Relaxed crystal structures

Mo2MnC2 (Cmcm), relaxed in r2SCAN:
{"group": "Cmcm", "cell": {"a": 3.003, "b": 9.728, "c": 7.313}, "sites": [["Mn", "4c", 0, 0.4052, 0.25], ["Mo", "8f", 0, 0.1411, 0.0709], ["C", "4c", 0, 0.7639, 0.25], ["C", "4b", 0, 0.5, 0]]}

MoCr2C2 (Pnma), relaxed in r2SCAN:
{"group": "Pnma", "cell": {"a": 5.66, "b": 2.922, "c": 11.592}, "sites": [["Mo", "4c", 0.0114, 0.25, 0.3971], ["Cr", "4c", 0.1624, 0.25, 0.7744], ["Cr", "4c", 0.8719, 0.25, 0.9319], ["C", "4c", 0.1249, 0.25, 0.2034], ["C", "4c", 0.2262, 0.25, 0.9518]]}

Cr2MnC2 (Cmcm), relaxed in r2SCAN:
{"group": "Cmcm", "cell": {"a": 2.821, "b": 9.155, "c": 7.039}, "sites": [["Mn", "4c", 0, 0.3983, 0.25], ["Cr", "8f", 0, 0.1401, 0.0718], ["C", "4c", 0, 0.7544, 0.25], ["C", "4b", 0, 0.5, 0]]}

CaB2C2 (P4/mbm), relaxed in PBEsol:
{"group": "P4/mbm", "cell": {"a": 5.339, "c": 3.663}, "sites": [["Ca", "2a", 0, 0, 0], ["B", "4h", 0.3613, 0.8613, 0.5], ["C", "4h", 0.1597, 0.6597, 0.5]]}

BaB2C2 (P4/mbm), relaxed in PBEsol:
{"group": "P4/mbm", "cell": {"a": 5.413, "c": 4.426}, "sites": [["Ba", "2a", 0, 0, 0], ["B", "4h", 0.3599, 0.8599, 0.5], ["C", "4h", 0.1575, 0.6575, 0.5]]}

Cr2FeC2 (Cmcm), relaxed in r2SCAN:
{"group": "Cmcm", "cell": {"a": 2.778, "b": 9.083, "c": 7.133}, "sites": [["Fe", "4c", 0, 0.4031, 0.25], ["Cr", "8f", 0, 0.1418, 0.0725], ["C", "4c", 0, 0.7517, 0.25], ["C", "4b", 0, 0.5, 0]]}

Cr2MnC2 (Cmcm), relaxed in PBEsol:
{"group": "Cmcm", "cell": {"a": 2.781, "b": 9.093, "c": 6.759}, "sites": [["Mn", "4c", 0, 0.3981, 0.25], ["Cr", "8f", 0, 0.1427, 0.0701], ["C", "4c", 0, 0.755, 0.25], ["C", "4b", 0, 0.5, 0]]}

Cr2MnC2 (Pnma), relaxed in r2SCAN:
{"group": "Pnma", "cell": {"a": 5.512, "b": 2.817, "c": 11.652}, "sites": [["Mn", "4c", 0.0329, 0.25, 0.4012], ["Cr", "4c", 0.1698, 0.25, 0.7706], ["Cr", "4c", 0.8627, 0.25, 0.9316], ["C", "4c", 0.1172, 0.25, 0.2023], ["C", "4c", 0.2253, 0.25, 0.9506]]}

Cr2MnC2 (Pnma), relaxed in r2SCAN:
{"group": "Pnma", "cell": {"a": 5.703, "b": 2.792, "c": 11.288}, "sites": [["Cr", "4c", 0.0312, 0.25, 0.4037], ["Mn", "4c", 0.1709, 0.25, 0.7715], ["Cr", "4c", 0.8675, 0.25, 0.9272], ["C", "4c", 0.0973, 0.25, 0.2145], ["C", "4c", 0.2356, 0.25, 0.9552]]}

Cr2MnC2 (Pnma), relaxed in r2SCAN:
{"group": "Pnma", "cell": {"a": 5.55, "b": 2.821, "c": 11.364}, "sites": [["Cr", "4c", 0.0291, 0.25, 0.4034], ["Cr", "4c", 0.1819, 0.25, 0.7769], ["Mn", "4c", 0.8647, 0.25, 0.9292], ["C", "4c", 0.1058, 0.25, 0.2077], ["C", "4c", 0.2365, 0.25, 0.9555]]}
